Relaxed structures: Pm-3m KMgF3(110) on P2/c GdTaO4(001)

4 cells of KMgF3(110) on 3 of GdTaO4(001), with [1-10] along [010]; the film is strained by −2.2% and −2.4% in the plane and +1.7% along its normal. The learned potential PET-MAD placed the film on the substrate, for up to three pairs of terminations. DFT then relaxed up to 6 Å on each side of the interface, with the rest of the substrate held and the rest of the film rigid, and the same atoms of each slab alone.

The interface (84 F, 21 Gd, 28 K, 28 Mg, 84 O and 21 Ta atoms), relaxed in r2SCAN+rVV10:
266
Lattice="0 5.4617 0 -15.4229 0 0 0 0 51.84" pbc="T T F"
O -15.173 2.74 6.797
O -10.032 2.74 6.797
O -4.891 2.74 6.797
O -12.047 5.14 6.98
O -6.906 5.14 6.98
O -1.765 5.14 6.98
Ta -10.941 3.945 7.844
Ta -5.8 3.945 7.844
Ta -0.659 3.945 7.844
Gd -13.541 1.294 7.896
Gd -8.4 1.294 7.896
Gd -3.26 1.294 7.896
O -14.756 5.08 8.593
O -9.615 5.08 8.593
O -4.474 5.08 8.593
O -12.261 2.975 8.934
O -7.12 2.975 8.934
O -1.979 2.975 8.934
O -14.933 2.45 9.4
O -9.792 2.45 9.4
O -4.651 2.45 9.4
O -12.327 0.409 9.664
O -7.186 0.409 9.664
O -2.045 0.409 9.664
Ta -11.141 1.624 10.488
Ta -6 1.624 10.488
Ta -0.859 1.624 10.488
Gd -13.729 4.163 10.479
Gd -8.588 4.163 10.479
Gd -3.448 4.163 10.479
O -15.132 0.396 11.287
O -9.991 0.396 11.287
O -4.85 0.396 11.287
O -12.494 2.407 11.703
O -7.353 2.407 11.703
O -2.212 2.407 11.703
O -15.253 3.023 11.906
O -10.112 3.023 11.906
O -4.971 3.023 11.906
O -12.641 5.005 12.329
O -7.5 5.005 12.329
O -2.359 5.005 12.329
Gd -14.03 1.283 13.112
Gd -8.889 1.283 13.112
Gd -3.748 1.283 13.112
Ta -11.46 3.785 13.112
Ta -6.319 3.785 13.112
Ta -1.178 3.785 13.112
O -15.419 5.005 13.894
O -10.278 5.005 13.894
O -5.137 5.005 13.894
O -12.794 3.068 14.389
O -7.653 3.068 14.389
O -2.512 3.068 14.389
O -10.435 2.394 14.479
O -5.294 2.394 14.479
O -0.153 2.394 14.479
O -12.951 0.457 14.974
O -7.81 0.457 14.974
O -2.669 0.457 14.974
Ta -11.769 1.676 15.756
Ta -6.628 1.676 15.756
Ta -1.487 1.676 15.756
Gd -14.34 4.179 15.756
Gd -9.199 4.179 15.756
Gd -4.058 4.179 15.756
O -10.588 0.457 16.539
O -5.447 0.457 16.539
O -0.306 0.457 16.539
O -13.103 2.394 17.034
O -7.962 2.394 17.034
O -2.821 2.394 17.034
O -10.745 3.068 17.123
O -5.604 3.068 17.123
O -0.463 3.068 17.123
O -13.26 5.005 17.619
O -8.119 5.005 17.619
O -2.978 5.005 17.619
Gd -14.649 1.283 18.401
Gd -9.508 1.283 18.401
Gd -4.367 1.283 18.401
Ta -12.079 3.785 18.401
Ta -6.938 3.785 18.401
Ta -1.797 3.785 18.401
O -10.897 5.005 19.184
O -5.756 5.005 19.184
O -0.615 5.005 19.184
O -13.409 3.031 19.617
O -3.133 3.051 19.618
O -8.274 3.034 19.658
O -11.04 2.373 19.815
O -5.903 2.408 19.811
O -0.758 2.397 19.823
O -13.542 0.407 20.218
O -3.246 0.437 20.222
O -8.385 0.404 20.298
Ta -12.381 1.611 21.039
Ta -2.11 1.653 21.034
Gd -14.937 4.179 21.033
Ta -7.251 1.665 21.083
Gd -9.813 4.103 21.06
Gd -4.702 4.215 21.062
O -11.303 0.311 21.908
O -0.975 0.421 21.931
O -6.057 0.514 21.965
O -13.739 2.456 22.108
O -3.425 2.547 22.113
O -8.638 2.285 22.282
O -11.313 2.92 22.521
O -6.282 3.179 22.496
O -0.981 3.053 22.562
O -3.495 5.172 22.84
O -13.863 5.106 22.89
O -8.969 4.758 23.055
Gd -4.728 1.492 23.593
Ta -12.64 3.88 23.625
Gd -10.13 1.131 23.733
Gd -15.152 1.361 23.668
Ta -2.225 4.07 23.669
Ta -7.687 3.618 23.885
O -13.794 2.908 24.609
O -3.205 2.928 24.709
O -11.719 5.017 24.804
O -1.141 5.106 24.802
O -8.587 2.331 24.939
F -6.075 2.572 24.948
F -11.486 2.21 25.2
O -7.457 4.931 25.16
F -4.388 0.127 25.34
F -0.657 2.232 25.532
F -14.018 0.641 26.372
Mg -11.991 0.756 26.49
Mg -8.015 0.904 26.526
F -9.975 0.675 26.552
Mg -0.56 0.744 26.723
K -10.034 3.584 26.765
K -14.011 3.467 26.944
Mg -4.297 0.872 27.044
K -2.333 3.56 27.009
F -2.416 0.82 27.104
F -6.178 1.025 27.104
K -6.15 3.744 27.053
F -12.042 4.888 28.037
F -12.033 2.116 28.055
F -8.211 2.253 28.095
F -0.393 4.855 28.164
F -8.138 4.98 28.18
F -0.372 2.088 28.277
F -4.242 2.314 28.282
F -4.297 4.971 28.387
K -10.069 0.822 29.502
K -13.886 0.791 29.608
F -13.91 3.534 29.635
Mg -11.995 3.532 29.554
F -10.094 3.56 29.56
Mg -8.17 3.572 29.586
K -2.32 0.826 29.726
K -6.299 0.85 29.693
Mg -0.409 3.524 29.655
F -6.231 3.555 29.708
Mg -4.287 3.574 29.742
F -2.338 3.564 29.711
F -11.991 2.171 31.011
F -8.18 2.189 31.034
F -11.995 4.914 31.011
F -0.403 4.923 31.05
F -4.284 2.178 31.088
F -0.414 2.192 31.088
F -8.174 4.916 31.053
F -4.285 4.91 31.127
F -13.927 0.821 32.489
Mg -11.999 0.821 32.489
F -10.072 0.821 32.489
Mg -8.144 0.821 32.489
F -6.216 0.821 32.489
Mg -4.288 0.821 32.489
F -2.36 0.821 32.489
Mg -0.432 0.821 32.489
K -13.927 3.552 32.489
K -10.072 3.552 32.489
K -6.216 3.552 32.489
K -2.36 3.552 32.489
F -11.999 2.186 33.909
F -8.144 2.186 33.909
F -4.288 2.186 33.909
F -0.432 2.186 33.909
F -11.999 4.917 33.909
F -8.144 4.917 33.909
F -4.288 4.917 33.909
F -0.432 4.917 33.909
K -13.927 0.821 35.33
K -10.072 0.821 35.33
K -6.216 0.821 35.33
K -2.36 0.821 35.33
F -13.927 3.552 35.33
Mg -11.999 3.552 35.33
F -10.072 3.552 35.33
Mg -8.144 3.552 35.33
F -6.216 3.552 35.33
Mg -4.288 3.552 35.33
F -2.36 3.552 35.33
Mg -0.432 3.552 35.33
F -11.999 2.186 36.75
F -8.144 2.186 36.75
F -4.288 2.186 36.75
F -0.432 2.186 36.75
F -11.999 4.917 36.75
F -8.144 4.917 36.75
F -4.288 4.917 36.75
F -0.432 4.917 36.75
F -13.927 0.821 38.171
Mg -11.999 0.821 38.171
F -10.072 0.821 38.171
Mg -8.144 0.821 38.171
F -6.216 0.821 38.171
Mg -4.288 0.821 38.171
F -2.36 0.821 38.171
Mg -0.432 0.821 38.171
K -13.927 3.552 38.171
K -10.072 3.552 38.171
K -6.216 3.552 38.171
K -2.36 3.552 38.171
F -11.999 2.186 39.592
F -8.144 2.186 39.592
F -4.288 2.186 39.592
F -0.432 2.186 39.592
F -11.999 4.917 39.592
F -8.144 4.917 39.592
F -4.288 4.917 39.592
F -0.432 4.917 39.592
K -13.928 0.788 40.993
K -10.072 0.788 40.993
K -6.216 0.788 40.993
K -2.36 0.788 40.993
Mg -11.998 3.546 41.03
Mg -8.143 3.546 41.03
Mg -4.287 3.546 41.03
Mg -0.431 3.546 41.03
F -13.927 3.557 41.02
F -10.071 3.557 41.02
F -6.216 3.557 41.02
F -2.36 3.557 41.02
F -12.002 2.098 42.339
F -8.146 2.098 42.339
F -4.29 2.098 42.339
F -0.434 2.098 42.339
F -12.001 4.819 42.559
F -8.145 4.819 42.559
F -4.289 4.819 42.559
F -0.434 4.819 42.559
Mg -11.998 0.876 43.81
Mg -8.143 0.876 43.81
Mg -4.287 0.876 43.81
Mg -0.431 0.876 43.81
F -13.927 0.573 43.958
F -10.071 0.573 43.958
F -6.215 0.573 43.958
F -2.36 0.573 43.958
K -13.927 3.437 44.054
K -10.071 3.437 44.054
K -6.216 3.437 44.054
K -2.36 3.437 44.054
F -12 2.22 45.1
F -8.145 2.22 45.1
F -4.289 2.22 45.1
F -0.433 2.22 45.1

The strained slab of Pm-3m KMgF3(110) alone (84 F, 28 K and 28 Mg atoms), relaxed in r2SCAN+rVV10:
140
Lattice="0 5.4617 0 -15.4229 0 0 0 0 33.6" pbc="T T F"
F -8.149 2.289 7.041
F -0.425 2.287 7.041
F -4.29 4.714 7.037
F -12.002 2.268 7.051
K -13.922 3.474 8.089
K -10.078 3.475 8.079
K -6.222 3.508 8.088
K -2.355 3.506 8.079
F -13.926 0.61 8.182
F -10.074 0.612 8.176
F -6.219 0.786 8.247
F -2.358 0.785 8.243
Mg -4.289 0.607 8.322
Mg -12 0.907 8.32
Mg -8.156 0.934 8.321
Mg -0.422 0.933 8.321
F -4.287 2.194 9.532
F -0.465 4.839 9.549
F -11.998 4.841 9.568
F -8.116 4.841 9.55
F -11.999 2.108 9.808
F -8.206 2.11 9.816
F -0.375 2.109 9.816
F -4.288 4.928 9.83
K -13.921 0.811 11.146
K -10.077 0.811 11.146
K -6.22 0.793 11.124
K -2.358 0.793 11.121
F -6.219 3.506 11.101
Mg -4.288 3.495 11.102
F -2.358 3.507 11.106
F -13.925 3.589 11.115
Mg -11.999 3.564 11.102
F -10.074 3.589 11.119
Mg -8.147 3.558 11.1
Mg -0.43 3.558 11.101
F -4.289 2.126 12.498
F -12 4.941 12.515
F -8.132 4.942 12.504
F -0.443 4.942 12.503
F -12 2.213 12.565
F -8.153 2.213 12.57
F -0.421 2.214 12.571
F -4.289 4.857 12.574
F -13.927 0.816 13.963
Mg -11.999 0.816 13.963
F -10.071 0.816 13.963
Mg -8.143 0.816 13.963
F -6.215 0.816 13.963
Mg -4.287 0.816 13.963
F -2.359 0.816 13.963
Mg -0.432 0.816 13.963
K -13.927 3.547 13.963
K -10.071 3.547 13.963
K -6.215 3.547 13.963
K -2.359 3.547 13.963
F -11.999 2.181 15.384
F -8.143 2.181 15.384
F -4.287 2.181 15.384
F -0.432 2.181 15.384
F -11.999 4.912 15.384
F -8.143 4.912 15.384
F -4.287 4.912 15.384
F -0.432 4.912 15.384
K -13.927 0.816 16.805
K -10.071 0.816 16.805
K -6.215 0.816 16.805
K -2.359 0.816 16.805
F -13.927 3.547 16.805
Mg -11.999 3.547 16.805
F -10.071 3.547 16.805
Mg -8.143 3.547 16.805
F -6.215 3.547 16.805
Mg -4.287 3.547 16.805
F -2.359 3.547 16.805
Mg -0.432 3.547 16.805
F -11.999 2.181 18.225
F -8.143 2.181 18.225
F -4.287 2.181 18.225
F -0.432 2.181 18.225
F -11.999 4.912 18.225
F -8.143 4.912 18.225
F -4.287 4.912 18.225
F -0.432 4.912 18.225
F -13.927 0.816 19.646
Mg -11.999 0.816 19.646
F -10.071 0.816 19.646
Mg -8.143 0.816 19.646
F -6.215 0.816 19.646
Mg -4.287 0.816 19.646
F -2.359 0.816 19.646
Mg -0.432 0.816 19.646
K -13.927 3.547 19.646
K -10.071 3.547 19.646
K -6.215 3.547 19.646
K -2.359 3.547 19.646
F -11.999 2.181 21.066
F -8.143 2.181 21.066
F -4.287 2.181 21.066
F -0.432 2.181 21.066
F -11.999 4.912 21.066
F -8.143 4.912 21.066
F -4.287 4.912 21.066
F -0.432 4.912 21.066
K -13.927 0.783 22.468
K -10.071 0.783 22.468
K -6.216 0.783 22.468
K -2.36 0.783 22.468
Mg -11.998 3.541 22.505
Mg -8.142 3.541 22.505
Mg -4.286 3.541 22.505
Mg -0.431 3.541 22.505
F -13.927 3.552 22.495
F -10.071 3.552 22.495
F -6.215 3.552 22.495
F -2.359 3.552 22.495
F -12.001 2.093 23.814
F -8.145 2.093 23.814
F -4.29 2.093 23.814
F -0.434 2.093 23.814
F -12 4.814 24.033
F -8.145 4.814 24.033
F -4.289 4.814 24.033
F -0.433 4.814 24.033
Mg -11.998 0.871 25.285
Mg -8.142 0.871 25.285
Mg -4.286 0.871 25.285
Mg -0.431 0.871 25.285
F -13.926 0.567 25.433
F -10.07 0.567 25.433
F -6.215 0.567 25.433
F -2.359 0.567 25.433
K -13.927 3.432 25.529
K -10.071 3.432 25.529
K -6.215 3.432 25.529
K -2.359 3.432 25.529
F -12 2.215 26.575
F -8.144 2.215 26.575
F -4.288 2.215 26.575
F -0.432 2.215 26.575
